Relaxed structures: I41/amd BaCu2O2(100) on Fddd Ag2SO4(001)

1 cell of BaCu2O2(100) on 2 of Ag2SO4(001), with [010] along [110]; the film is strained by +2.8% and +0.0% in the plane and −0.4% along its normal. The learned potential PET-MAD placed the film on the substrate, for up to three pairs of terminations. DFT then relaxed up to 6 Å on each side of the interface, with the rest of the substrate held and the rest of the film rigid, and the same atoms of each slab alone.

The interface (24 Ag, 14 Ba, 28 Cu, 76 O and 12 S atoms), relaxed in r2SCAN+rVV10:
154
Lattice="2.8872 5.0776 0 -8.6615 5.0776 0 0 0 51.2" pbc="T T F"
O -5.182 3.422 6.774
O 0.593 3.422 6.774
O -6.373 6.726 6.772
O -0.598 6.726 6.772
S -4.33 2.54 7.603
S 1.444 2.54 7.603
Ag -7.146 4.308 7.696
Ag -1.372 4.308 7.696
Ag -4.394 5.886 7.702
Ag 1.38 5.886 7.702
O 0.576 1.674 8.477
O -3.454 3.407 8.465
O -2.311 6.751 8.477
O -6.341 8.484 8.465
O -6.628 4.212 10.064
O -0.854 4.212 10.064
O -4.922 5.945 10.065
O 0.853 5.945 10.065
Ag 0.043 1.814 10.848
Ag -2.936 3.274 10.841
Ag -2.844 6.892 10.848
Ag -5.823 8.352 10.841
S -5.774 5.078 10.917
S 0 5.078 10.917
O -4.93 4.21 11.778
O 0.844 4.21 11.778
O -6.618 5.945 11.778
O -0.844 5.945 11.778
O -0.6 1.671 13.215
O -2.288 3.407 13.215
O -3.487 6.749 13.215
O -5.175 8.484 13.215
S -1.444 2.539 14.073
Ag -4.331 4.38 14.073
Ag 1.444 4.38 14.073
Ag -7.218 5.776 14.073
Ag -1.444 5.776 14.073
S -4.331 7.616 14.073
O -2.288 1.671 14.932
O -0.599 3.407 14.932
O -5.175 6.749 14.932
O -3.487 8.484 14.932
O -3.731 4.21 16.369
O 2.043 4.21 16.369
O -7.817 5.945 16.369
O -2.043 5.945 16.369
S 0 0 17.228
Ag -2.887 1.841 17.228
Ag 0 3.237 17.228
S -2.887 5.078 17.228
Ag -5.774 6.918 17.228
Ag -2.887 8.314 17.228
O -0.844 0.868 18.086
O -2.043 4.21 18.086
O -3.731 5.945 18.086
O -4.93 9.287 18.086
O -5.204 3.526 19.517
O -0.698 6.779 19.517
O 0.839 3.51 19.561
O -6.332 6.681 19.635
Ag -1.202 4.484 20.309
Ag -4.11 6.063 20.322
S -4.295 2.708 20.358
Ag -7.307 4.379 20.431
Ag 1.483 5.804 20.471
S -7.15 7.608 20.482
O -3.306 3.599 21.013
O 0.519 1.76 21.251
O -2.198 7.07 21.398
O -6.276 8.36 21.426
O -4.907 5.584 22.471
O -0.897 4.442 22.673
O 0.705 6.279 22.782
O -7.011 4.45 22.921
Ag -2.848 3.491 23.335
S -5.757 4.95 23.487
S -0.091 5.317 23.556
Ag -3.127 6.691 23.599
O -5.008 3.817 24.139
Ag -5.771 8.385 24.122
O 0.782 4.453 24.409
O -1.012 6.042 24.498
O -6.054 5.982 24.555
Ag -0.549 0.619 25.843
Cu -4.535 6.158 25.777
Ba -4.473 2.876 26.707
Ba -0.725 4.206 26.745
O -3.09 5.648 26.772
Cu -5.42 8.517 26.79
O -2.076 1.949 26.88
Cu -6.916 6.039 26.925
O 1.558 2.781 26.986
O -6.699 4.226 27.065
Cu -1.28 1.214 28.34
Cu -4.019 6.102 28.291
O -4.312 2.893 29.621
Cu -2.631 3.623 29.6
O -0.942 4.338 29.601
Cu -1.178 6.155 29.601
O -0.258 0.446 29.654
Ba 1.329 2.954 29.688
Ba -6.584 4.244 29.718
O -5.061 6.693 29.669
Cu -1.207 1.012 31.093
Cu -4.056 6.174 31.089
O -2.231 1.536 32.499
O 1.464 2.88 32.497
Ba -4.429 2.963 32.496
O -6.716 4.33 32.498
Ba -0.824 4.255 32.496
O -3.021 5.681 32.498
Cu -6.948 6.145 32.497
Cu -5.513 8.683 32.496
Cu -1.181 1.071 33.915
Cu -4.066 6.146 33.919
O -0.134 0.604 35.332
O -4.31 2.88 35.332
Ba 1.346 2.963 35.331
Cu -2.626 3.605 35.331
Ba -6.599 4.255 35.331
O -0.941 4.33 35.333
Cu -1.174 6.145 35.332
O -5.118 6.613 35.334
Cu -4.068 6.148 36.75
Cu -1.179 1.069 36.754
O -2.231 1.536 38.169
O 1.464 2.88 38.167
Ba -4.429 2.963 38.166
O -6.716 4.33 38.168
Ba -0.824 4.255 38.166
O -3.021 5.681 38.167
Cu -6.948 6.145 38.167
Cu -5.513 8.683 38.166
Cu -1.181 1.071 39.585
Cu -4.066 6.146 39.589
Ba 1.313 2.952 41.018
Ba -6.659 4.272 41.006
O -5.066 6.645 40.999
O -0.233 0.624 41.071
O -4.375 2.923 41.055
Cu -2.677 3.639 41.062
O -0.972 4.336 41.053
Cu -1.241 6.166 41.068
Cu -3.787 5.95 42.171
Cu -1.417 1.166 42.38
O -2.53 1.594 43.726
O 1.392 2.881 43.731
O -6.844 4.356 43.696
Ba -4.552 3.02 43.879
Ba -0.758 4.282 43.876
O -3.101 5.55 43.888
Cu -7.049 6.156 43.871
Cu -5.601 8.678 43.875
Cu -4.694 6.474 44.299

The strained slab of I41/amd BaCu2O2(100) alone (14 Ba, 28 Cu and 28 O atoms), relaxed in r2SCAN+rVV10:
70
Lattice="2.8872 5.0776 0 -8.6615 5.0776 0 0 0 32" pbc="T T F"
Cu -4.72 6.47 7.097
Cu -7.068 6.189 7.445
Cu -5.614 8.689 7.441
Ba -4.602 3.01 7.478
Ba -0.859 4.176 7.491
O -3.128 5.561 7.456
O -2.368 1.964 7.587
O 1.387 2.906 7.556
O -6.875 4.394 7.598
Cu -1.399 1.213 8.908
Cu -3.801 5.936 9.203
O -0.326 0.488 10.22
O -4.408 2.894 10.27
Ba 1.302 2.944 10.323
Cu -2.713 3.619 10.257
Ba -6.683 4.273 10.34
O -1.007 4.318 10.27
Cu -1.277 6.143 10.254
O -5.094 6.659 10.352
Cu -1.258 1.025 11.691
Cu -4.112 6.17 11.787
O -2.239 1.518 13.147
Ba -4.437 2.945 13.144
O 1.456 2.863 13.145
Ba -0.833 4.237 13.144
O -6.724 4.313 13.146
O -3.029 5.664 13.145
Cu -6.957 6.127 13.145
Cu -5.521 8.665 13.144
Cu -1.19 1.053 14.563
Cu -4.074 6.129 14.567
O -0.142 0.586 15.98
O -4.319 2.862 15.98
Ba 1.337 2.945 15.979
Cu -2.634 3.588 15.979
Ba -6.607 4.237 15.979
O -0.95 4.313 15.98
Cu -1.182 6.127 15.979
O -5.126 6.596 15.982
Cu -1.187 1.051 17.402
Cu -4.077 6.131 17.398
O -2.239 1.518 18.817
Ba -4.437 2.945 18.813
O 1.456 2.863 18.815
Ba -0.833 4.237 18.813
O -6.724 4.313 18.815
O -3.029 5.664 18.815
Cu -6.957 6.127 18.814
Cu -5.521 8.665 18.813
Cu -1.19 1.053 20.232
Cu -4.074 6.129 20.236
O -5.074 6.627 21.646
O -0.241 0.606 21.719
O -4.383 2.906 21.703
Ba 1.305 2.935 21.666
Cu -2.685 3.622 21.71
Ba -6.668 4.254 21.653
O -0.98 4.319 21.701
Cu -1.25 6.149 21.716
Cu -3.795 5.933 22.818
Cu -1.425 1.149 23.028
O -6.852 4.338 24.343
O -2.539 1.577 24.373
O 1.383 2.864 24.378
Ba -4.56 3.003 24.527
Ba -0.767 4.264 24.524
O -3.11 5.532 24.536
Cu -7.057 6.139 24.519
Cu -5.61 8.661 24.523
Cu -4.703 6.456 24.947
